Relaxed crystal structures

TbCuW2O8 (P-1), relaxed in r2SCAN:
{"group": "P-1", "cell": {"a": 6.99, "b": 7.254, "c": 7.335, "alpha": 114.49, "beta": 115.69, "gamma": 90.71}, "sites": [["Tb", "2i", 0.1763, 0.2842, 0.4505], ["Cu", "2i", 0.2735, 0.686, 0.0646], ["W", "2i", 0.2527, 0.296, 0.0194], ["W", "2i", 0.3512, 0.8906, 0.7035], ["O", "2i", 0.0305, 0.3068, 0.0849], ["O", "2i", 0.1345, 0.9825, 0.7999], ["O", "2i", 0.171, 0.3331, 0.7725], ["O", "2i", 0.1808, 0.6309, 0.5554], ["O", "2i", 0.2858, 0.9817, 0.5009], ["O", "2i", 0.3831, 0.1831, 0.2634], ["O", "2i", 0.4509, 0.5451, 0.2441], ["O", "2i", 0.4845, 0.8288, 0.017]]}
